Relaxed structures: Imm2 Cu2SnTe3(010) on P63/mmc C(0001)

2 cells of Cu2SnTe3(010) on 10 of C(0001), with [100] along [1-100]; the film is strained by +1.7% and −2.2% in the plane and +0.0% along its normal. The learned potential PET-MAD placed the film on the substrate, for up to three pairs of terminations. DFT then relaxed up to 6 Å on each side of the interface, with the rest of the substrate held and the rest of the film rigid, and the same atoms of each slab alone.

The interface (80 C, 8 Cu, 4 Sn and 12 Te atoms), relaxed in r2SCAN+rVV10:
104
Lattice="0 4.2539 0 -12.28 0 0 0 0 38.4" pbc="T T F"
C -9.843 1.413 6.609
C -7.387 1.413 6.609
C -4.931 1.413 6.609
C -2.475 1.413 6.609
C -0.019 1.413 6.609
C -11.071 2.122 6.609
C -8.615 2.122 6.609
C -6.159 2.122 6.609
C -3.703 2.122 6.609
C -1.247 2.122 6.609
C -11.071 3.541 6.609
C -8.615 3.541 6.609
C -6.159 3.541 6.609
C -3.703 3.541 6.609
C -1.247 3.541 6.609
C -9.843 4.249 6.609
C -7.387 4.249 6.609
C -4.931 4.249 6.609
C -2.475 4.249 6.609
C -0.019 4.249 6.609
C -11.058 0.707 10.112
C -8.602 0.707 10.112
C -6.146 0.707 10.112
C -3.69 0.707 10.112
C -1.234 0.707 10.112
C -11.058 2.125 10.112
C -8.602 2.125 10.112
C -6.146 2.125 10.112
C -3.69 2.125 10.112
C -1.234 2.125 10.112
C -9.83 2.834 10.112
C -7.374 2.834 10.112
C -4.918 2.834 10.112
C -2.462 2.834 10.112
C -0.006 2.834 10.112
C -9.83 4.252 10.112
C -7.374 4.252 10.112
C -4.918 4.252 10.112
C -2.462 4.252 10.112
C -0.006 4.252 10.112
C -12.255 0.04 13.519
C -9.8 0.039 13.522
C -7.344 0.04 13.528
C -4.888 0.039 13.526
C -2.432 0.039 13.521
C -12.256 1.456 13.516
C -9.8 1.456 13.519
C -7.344 1.457 13.523
C -4.888 1.456 13.52
C -2.432 1.456 13.518
C -11.028 2.166 13.516
C -8.572 2.167 13.523
C -6.115 2.167 13.525
C -3.66 2.166 13.52
C -1.204 2.166 13.516
C -11.028 3.583 13.522
C -8.572 3.583 13.525
C -6.116 3.583 13.527
C -3.66 3.582 13.524
C -1.203 3.583 13.523
C -11.044 0.64 16.908
C -8.587 0.639 16.929
C -6.134 0.64 16.935
C -3.674 0.641 16.914
C -1.22 0.642 16.926
C -11.045 2.056 16.908
C -8.585 2.056 16.929
C -6.132 2.057 16.932
C -3.674 2.057 16.911
C -1.219 2.059 16.925
C -12.271 2.769 16.92
C -9.816 2.765 16.916
C -7.358 2.768 16.938
C -4.903 2.767 16.921
C -2.448 2.769 16.923
C -12.272 4.185 16.921
C -9.816 4.183 16.918
C -7.361 4.182 16.939
C -4.904 4.186 16.922
C -2.447 4.184 16.922
Te -10.019 1.395 20.409
Te -3.9 1.373 20.402
Cu -8.917 3.522 21.133
Cu -2.786 3.501 21.114
Sn -11.363 1.391 22.802
Sn -5.213 1.386 22.812
Te -0.973 3.515 22.843
Te -7.108 3.519 22.861
Cu -8.478 3.52 25.033
Cu -2.328 3.518 25.025
Te -9.868 1.393 25.147
Te -3.717 1.391 25.154
Te -6.797 3.519 26.958
Te -0.657 3.519 26.958
Cu -11.542 1.393 27.074
Cu -5.402 1.393 27.074
Te -10.166 1.392 29.252
Te -4.026 1.392 29.252
Sn -8.288 3.52 29.316
Sn -2.148 3.52 29.316
Cu -12.001 1.397 30.97
Cu -5.861 1.397 30.97
Te -6.966 3.522 31.719
Te -0.826 3.522 31.719

The strained slab of Imm2 Cu2SnTe3(010) alone (8 Cu, 4 Sn and 12 Te atoms), relaxed in r2SCAN+rVV10:
24
Lattice="0 4.2539 0 -12.28 0 0 0 0 25.6" pbc="T T F"
Te -10.025 1.381 7.147
Te -3.885 1.382 7.147
Cu -8.94 3.509 7.906
Cu -2.8 3.509 7.906
Sn -11.363 1.383 9.543
Sn -5.223 1.383 9.543
Te -7.115 3.51 9.618
Te -0.975 3.51 9.618
Cu -8.485 3.51 11.791
Cu -2.345 3.509 11.791
Te -9.876 1.383 11.896
Te -3.736 1.383 11.896
Te -6.804 3.509 13.716
Te -0.664 3.509 13.716
Cu -11.549 1.383 13.831
Cu -5.409 1.383 13.831
Te -10.174 1.381 16.01
Te -4.034 1.381 16.01
Sn -8.296 3.51 16.073
Sn -2.155 3.51 16.073
Cu -12.008 1.387 17.728
Cu -5.869 1.387 17.728
Te -6.974 3.512 18.477
Te -0.834 3.512 18.477
